Relaxed structures: P63/mmc AlTi4N3(0001) on R-3c NdAlO3(10-11)

6 cells of AlTi4N3(0001) on 2 of NdAlO3(10-11), with [1-100] along [1-210]; the film is strained by +3.0% and +2.0% in the plane and −1.5% along its normal. The learned potential PET-MAD placed the film on the substrate, for up to three pairs of terminations. DFT then relaxed up to 6 Å on each side of the interface, with the rest of the substrate held and the rest of the film rigid, and the same atoms of each slab alone.

The interface (24 Al, 18 N, 18 Nd, 54 O and 24 Ti atoms), relaxed in r2SCAN+rVV10:
138
Lattice="-2.6784 4.5924 0 -7.874 -4.5924 0 0 0 44.8" pbc="T T F"
O -4.783 -2.648 7.032
Nd -2.859 -1.517 7.273
O -4.063 0.631 7.482
O -3.159 3.21 7.622
Al -2.914 1.622 8.499
Al -7.959 1.466 8.58
O -2.575 -0.174 9.34
O -7.935 -0.112 9.31
O -6.58 -2.408 9.536
Nd -5.328 -0.053 9.511
O -1.406 2.088 9.456
O -6.59 2.179 9.5
Nd -2.787 4.514 9.467
O -4.034 2.068 9.832
Al -7.997 -1.588 10.463
Al -2.694 -1.571 10.646
O -9.371 -0.769 11.515
O -4.111 -0.711 11.52
O -6.743 -0.7 11.657
O -1.472 -0.684 11.736
Nd -8.033 1.455 11.713
Nd -2.684 1.472 11.708
O -7.954 -3.029 11.81
O -5.463 1.584 11.89
Al -5.354 -0.056 12.779
Al -2.739 4.525 12.773
O -5.337 -1.719 13.685
O -2.739 2.873 13.685
Nd -7.975 -1.574 13.89
Nd -2.699 -1.574 13.89
O -9.188 0.506 13.89
O -3.912 0.506 13.89
O -6.55 0.651 14.094
O -1.273 0.651 14.094
Al -5.317 -3.101 14.973
Al -2.719 1.492 14.973
O -6.762 -2.26 15.853
O -4.164 2.332 15.853
O -4.124 -2.115 16.057
Nd -5.337 -0.035 16.057
Nd -0.06 -0.035 16.057
O -1.526 2.477 16.057
O -7.975 0.11 16.262
O -2.699 0.11 16.262
Al -7.955 -1.562 17.141
Al -2.678 -1.562 17.141
O -7.935 -3.234 18.02
O -5.337 1.358 18.02
Nd -5.296 -3.089 18.225
O -6.509 -1.009 18.225
Nd -2.699 1.503 18.225
O -3.911 3.583 18.225
O -9.147 -0.864 18.429
O -3.871 -0.864 18.429
Al -5.317 -0.023 19.309
Al -0.04 -0.023 19.309
O -6.762 0.817 20.188
O -1.486 0.817 20.188
O -6.722 -3.63 20.393
Nd -7.935 -1.55 20.393
Nd -2.658 -1.55 20.393
O -4.124 0.962 20.393
O -5.296 -1.405 20.597
O -2.699 3.187 20.597
Al -5.264 -3.06 21.472
Al -2.66 1.519 21.481
O -9.028 -2.507 22.41
O -7.935 -0.104 22.443
O -2.641 -0.137 22.431
O -6.466 2.1 22.532
Nd -5.255 0.009 22.581
Nd -2.727 4.542 22.579
O -6.399 -2.311 22.762
O -3.809 2.221 22.803
Al -7.921 -1.605 23.531
Al -5.278 3.016 23.726
O -9.396 -0.954 24.557
O -4.091 -0.786 24.618
O -7.904 -3.1 24.699
Nd -5.165 -2.992 24.717
O -6.676 -0.65 24.788
O -1.414 -0.627 24.769
O -5.315 1.502 24.806
Nd -2.757 1.411 24.875
Al -2.696 4.539 25.746
Al -5.247 0.015 25.866
Nd -7.999 -1.532 26.441
O -9.062 0.664 26.603
O -5.219 -1.482 27.144
O -2.521 3.084 27.073
Ti -6.969 1.739 28.448
Ti -4.199 3.199 28.416
Ti -4.358 0.085 28.482
Ti -9.614 0.224 28.476
Ti -1.733 1.629 28.529
Ti -6.772 -1.347 28.769
N -3.356 -1.406 29.533
N -5.973 -2.978 29.634
N -8.66 -1.374 29.572
N -0.772 0.125 29.603
N -3.454 1.667 29.56
N -6.018 0.221 29.658
Ti -7.784 -2.934 30.823
Ti -5.123 -1.39 30.821
Ti -2.541 0.143 30.755
Ti -7.795 0.155 30.827
Ti -5.156 1.679 30.766
Ti -2.534 3.196 30.777
N -9.561 0.137 32.038
N -4.272 0.157 32.039
N -6.918 1.674 32.048
N -1.667 1.668 32.032
N -4.301 3.21 32.025
N -6.9 -1.39 32.056
Ti -6.009 -2.918 33.255
Ti -8.661 -1.387 33.255
Ti -3.384 -1.387 33.255
Ti -6.036 0.143 33.255
Ti -0.76 0.143 33.255
Ti -3.411 1.674 33.255
N -7.766 -2.918 34.435
N -5.141 -1.387 34.435
N -7.793 0.143 34.435
N -2.517 0.143 34.435
N -5.168 1.674 34.435
N -2.544 3.205 34.435
Ti -6.901 -1.387 35.557
Ti -9.552 0.144 35.557
Ti -4.276 0.144 35.557
Ti -6.928 1.674 35.557
Ti -1.651 1.674 35.557
Ti -4.303 3.205 35.557
Al -6.003 -2.915 37.757
Al -8.655 -1.384 37.757
Al -3.378 -1.385 37.757
Al -6.03 0.146 37.757
Al -0.754 0.146 37.757
Al -3.405 1.677 37.757

The slab of R-3c NdAlO3(10-11) alone (18 Al, 18 Nd and 54 O atoms), relaxed in r2SCAN+rVV10:
90
Lattice="-2.6784 4.5924 0 -7.874 -4.5924 0 0 0 33.6" pbc="T T F"
O -4.783 -2.648 6.69
Nd -2.859 -1.517 6.931
O -4.063 0.631 7.14
O -3.159 3.21 7.28
Al -7.959 1.466 8.238
Al -2.914 1.622 8.157
O -2.575 -0.174 8.998
O -7.935 -0.112 8.968
O -1.406 2.088 9.114
Nd -2.787 4.514 9.125
O -6.58 -2.408 9.194
Nd -5.328 -0.053 9.169
O -6.59 2.179 9.158
O -4.034 2.068 9.49
Al -7.997 -1.588 10.121
Al -2.694 -1.571 10.304
O -9.371 -0.769 11.173
O -4.111 -0.711 11.178
O -6.743 -0.7 11.316
O -1.472 -0.684 11.395
Nd -8.033 1.455 11.371
Nd -2.684 1.472 11.366
O -7.954 -3.029 11.468
O -5.463 1.584 11.548
Al -5.354 -0.056 12.437
Al -2.739 4.525 12.431
O -5.337 -1.719 13.343
O -2.739 2.873 13.343
Nd -7.975 -1.574 13.548
Nd -2.699 -1.574 13.548
O -9.188 0.506 13.548
O -3.912 0.506 13.548
O -6.55 0.651 13.752
O -1.273 0.651 13.752
Al -5.317 -3.101 14.632
Al -2.719 1.492 14.632
O -6.762 -2.26 15.511
O -4.164 2.332 15.511
O -4.124 -2.115 15.715
Nd -5.337 -0.035 15.715
Nd -0.06 -0.035 15.715
O -1.526 2.477 15.715
O -7.975 0.11 15.92
O -2.699 0.11 15.92
Al -7.955 -1.562 16.799
Al -2.678 -1.562 16.799
O -7.935 -3.234 17.679
O -5.337 1.358 17.679
Nd -5.296 -3.089 17.883
O -6.509 -1.009 17.883
Nd -2.699 1.503 17.883
O -3.911 3.583 17.883
O -9.147 -0.864 18.087
O -3.871 -0.864 18.087
Al -5.317 -0.023 18.967
Al -0.04 -0.023 18.967
O -6.762 0.817 19.846
O -1.486 0.817 19.846
O -6.722 -3.63 20.051
Nd -7.935 -1.55 20.051
Nd -2.658 -1.55 20.051
O -4.124 0.962 20.051
O -5.296 -1.405 20.255
O -2.699 3.187 20.255
Al -7.94 1.508 21.145
Al -2.685 1.52 21.144
O -7.806 -0.174 21.98
O -2.654 -0.15 22.057
Nd -5.266 0.014 22.2
Nd -0.077 -0.004 22.187
O -6.513 2.111 22.247
O -1.241 2.098 22.175
O -6.473 -2.456 22.447
O -3.887 2.197 22.453
Al -7.919 -1.559 23.257
Al -5.299 3.044 23.444
O -9.287 -0.576 24.006
O -4.07 -0.685 24.305
O -6.737 -0.667 24.395
O -1.356 -0.565 24.413
Nd -7.956 1.506 24.39
Nd -2.608 1.541 24.403
O -8.055 -2.925 24.58
O -5.387 1.608 24.638
Al -5.35 0.008 25.324
Al -10.372 -0.151 25.37
O -2.254 2.863 26.224
O -6.505 -3.758 26.36
Nd -7.745 -1.652 26.574
O -5.823 -0.551 26.846

The strained slab of P63/mmc AlTi4N3(0001) alone (6 Al, 18 N and 24 Ti atoms), relaxed in r2SCAN+rVV10:
48
Lattice="-2.6784 4.5924 0 -7.874 -4.5924 0 0 0 22.4" pbc="T T F"
Ti -6.909 -1.424 6.576
Ti -9.56 0.107 6.576
Ti -4.284 0.107 6.576
Ti -6.936 1.638 6.576
Ti -1.66 1.638 6.576
Ti -4.311 3.168 6.576
N -6.016 -2.955 7.652
N -8.668 -1.424 7.652
N -3.391 -1.424 7.652
N -6.043 0.107 7.652
N -0.767 0.107 7.652
N -3.418 1.638 7.652
Ti -7.776 -2.953 8.863
Ti -5.151 -1.422 8.862
Ti -7.803 0.108 8.863
Ti -2.527 0.108 8.862
Ti -5.178 1.639 8.862
Ti -2.553 3.17 8.863
N -6.909 -1.423 10.103
N -9.561 0.108 10.103
N -4.285 0.108 10.103
N -6.936 1.639 10.103
N -1.66 1.639 10.103
N -4.312 3.169 10.103
Ti -6.016 -2.955 11.313
Ti -8.668 -1.425 11.313
Ti -3.392 -1.425 11.313
Ti -6.043 0.106 11.313
Ti -0.767 0.106 11.313
Ti -3.418 1.637 11.313
N -7.773 -2.955 12.493
N -5.149 -1.425 12.493
N -7.8 0.106 12.493
N -2.524 0.106 12.493
N -5.175 1.637 12.493
N -2.551 3.168 12.493
Ti -6.908 -1.424 13.616
Ti -9.559 0.106 13.616
Ti -4.283 0.106 13.616
Ti -6.935 1.637 13.616
Ti -1.659 1.637 13.616
Ti -4.31 3.168 13.616
Al -6.01 -2.953 15.815
Al -8.662 -1.422 15.815
Al -3.385 -1.422 15.815
Al -6.037 0.109 15.815
Al -0.761 0.109 15.815
Al -3.412 1.64 15.815

The interface (24 Al, 18 N, 18 Nd, 54 O and 24 Ti atoms), relaxed in r2SCAN+rVV10:
138
Lattice="-2.6784 4.5924 0 -7.874 -4.5924 0 0 0 44.8" pbc="T T F"
O -4.783 -2.648 7.059
Nd -2.859 -1.517 7.301
O -4.063 0.631 7.51
O -3.159 3.21 7.65
Al -2.914 1.622 8.526
Al -7.959 1.466 8.608
O -7.935 -0.112 9.338
O -2.575 -0.174 9.367
Nd -5.328 -0.053 9.539
O -1.406 2.088 9.483
O -6.59 2.179 9.527
Nd -2.787 4.514 9.494
O -6.58 -2.408 9.563
O -4.034 2.068 9.859
Al -7.997 -1.588 10.491
Al -2.694 -1.571 10.673
O -9.371 -0.769 11.542
O -4.111 -0.711 11.547
O -6.743 -0.7 11.685
Nd -8.033 1.455 11.74
Nd -2.684 1.472 11.735
O -7.954 -3.029 11.838
O -1.472 -0.684 11.764
O -5.463 1.584 11.918
Al -5.354 -0.056 12.807
Al -2.739 4.525 12.8
O -5.337 -1.719 13.713
O -2.739 2.873 13.713
Nd -7.975 -1.574 13.917
Nd -2.699 -1.574 13.917
O -9.188 0.506 13.917
O -3.912 0.506 13.917
O -6.55 0.651 14.122
O -1.273 0.651 14.122
Al -5.317 -3.101 15.001
Al -2.719 1.492 15.001
O -6.762 -2.26 15.88
O -4.164 2.332 15.88
O -4.124 -2.115 16.085
Nd -5.337 -0.035 16.085
Nd -0.06 -0.035 16.085
O -1.526 2.477 16.085
O -7.975 0.11 16.289
O -2.699 0.11 16.289
Al -7.955 -1.562 17.169
Al -2.678 -1.562 17.169
O -7.935 -3.234 18.048
O -5.337 1.358 18.048
Nd -5.296 -3.089 18.252
O -6.509 -1.009 18.252
Nd -2.699 1.503 18.252
O -3.911 3.583 18.252
O -9.147 -0.864 18.457
O -3.871 -0.864 18.457
Al -5.317 -0.023 19.336
Al -0.04 -0.023 19.336
O -6.762 0.817 20.216
O -1.486 0.817 20.216
O -6.722 -3.63 20.42
Nd -7.935 -1.55 20.42
Nd -2.658 -1.55 20.42
O -4.124 0.962 20.42
O -5.296 -1.405 20.625
O -2.699 3.187 20.625
Al -5.276 -3.071 21.516
Al -2.681 1.512 21.499
O -7.947 -0.159 22.38
O -2.704 -0.149 22.408
Nd -5.284 0.017 22.593
O -6.515 2.08 22.613
O -1.224 2.051 22.564
Nd -2.713 4.566 22.587
O -6.453 -2.366 22.831
O -3.867 2.237 22.782
Al -7.927 -1.548 23.624
Al -5.305 3.048 23.753
O -9.366 -0.813 24.545
O -4.09 -0.721 24.629
O -1.41 -0.503 24.679
Nd -2.705 1.495 24.737
Nd -5.211 -2.98 24.82
O -6.77 -0.518 24.77
O -7.906 -2.994 24.938
O -5.251 1.581 24.905
Al -5.297 0.019 25.802
Al -2.683 4.491 25.768
Nd -7.953 -1.537 26.707
O -2.671 2.903 26.719
O -5.535 -1.536 26.758
O -9.05 0.51 26.766
Al -5.814 1.213 28.425
Al -3.249 2.816 28.421
Al -5.374 -1.601 28.545
Al -3.33 -0.048 28.526
Al -9.078 0.604 28.564
Al -1.043 0.937 28.619
Ti -7.651 -1.8 30.485
Ti -7.642 1.312 30.647
Ti -5.082 2.879 30.591
Ti -10.349 -0.245 30.711
Ti -5.03 -0.181 30.726
Ti -2.465 1.343 30.742
N -6.773 -3.273 31.76
N -9.398 -1.748 31.764
N -4.15 -1.741 31.785
N -6.804 -0.235 31.751
N -1.547 -0.198 31.811
N -4.206 1.347 31.811
Ti -8.546 -0.22 32.939
Ti -8.526 -3.247 32.972
Ti -5.935 -1.742 32.955
Ti -3.286 -0.216 32.993
Ti -5.945 1.351 32.976
Ti -3.333 2.869 32.989
N -7.672 -1.74 34.196
N -10.323 -0.209 34.196
N -5.047 -0.209 34.196
N -7.699 1.322 34.196
N -2.422 1.322 34.196
N -5.074 2.852 34.196
Ti -6.779 -3.273 35.418
Ti -9.43 -1.742 35.418
Ti -4.154 -1.742 35.418
Ti -6.806 -0.211 35.418
Ti -1.529 -0.211 35.418
Ti -4.181 1.32 35.418
N -8.54 -3.272 36.619
N -5.915 -1.741 36.619
N -8.567 -0.211 36.619
N -3.29 -0.211 36.619
N -5.942 1.32 36.619
N -3.317 2.851 36.619
Ti -7.679 -1.739 37.702
Ti -10.33 -0.209 37.702
Ti -5.054 -0.209 37.702
Ti -7.706 1.322 37.702
Ti -2.429 1.322 37.702
Ti -5.081 2.853 37.702

The strained slab of P63/mmc AlTi4N3(0001) alone (6 Al, 18 N and 24 Ti atoms), relaxed in r2SCAN+rVV10:
48
Lattice="-2.6784 4.5924 0 -7.874 -4.5924 0 0 0 22.4" pbc="T T F"
Al -8.568 -3.227 6.583
Al -5.943 -1.696 6.583
Al -8.595 -0.165 6.583
Al -3.319 -0.166 6.583
Al -5.97 1.365 6.583
Al -3.345 2.896 6.583
Ti -7.704 -1.694 8.766
Ti -10.356 -0.163 8.766
Ti -5.08 -0.163 8.766
Ti -7.731 1.368 8.766
Ti -2.455 1.368 8.766
Ti -5.106 2.899 8.766
N -6.811 -3.225 9.901
N -9.463 -1.694 9.901
N -4.186 -1.694 9.901
N -6.838 -0.164 9.901
N -1.562 -0.164 9.901
N -4.213 1.367 9.901
Ti -8.572 -3.221 11.098
Ti -5.947 -1.69 11.098
Ti -8.599 -0.159 11.098
Ti -3.323 -0.159 11.098
Ti -5.974 1.372 11.098
Ti -3.35 2.902 11.098
N -7.705 -1.693 12.309
N -10.356 -0.162 12.309
N -5.08 -0.162 12.309
N -7.732 1.369 12.309
N -2.456 1.369 12.309
N -5.107 2.9 12.309
Ti -6.812 -3.225 13.531
Ti -9.463 -1.694 13.531
Ti -4.187 -1.694 13.531
Ti -6.839 -0.164 13.531
Ti -1.563 -0.164 13.531
Ti -4.214 1.367 13.531
N -8.573 -3.225 14.731
N -5.948 -1.694 14.731
N -8.6 -0.163 14.731
N -3.324 -0.163 14.731
N -5.975 1.368 14.731
N -3.351 2.898 14.731
Ti -7.712 -1.692 15.815
Ti -10.363 -0.161 15.815
Ti -5.087 -0.161 15.815
Ti -7.739 1.37 15.815
Ti -2.462 1.37 15.815
Ti -5.114 2.901 15.815
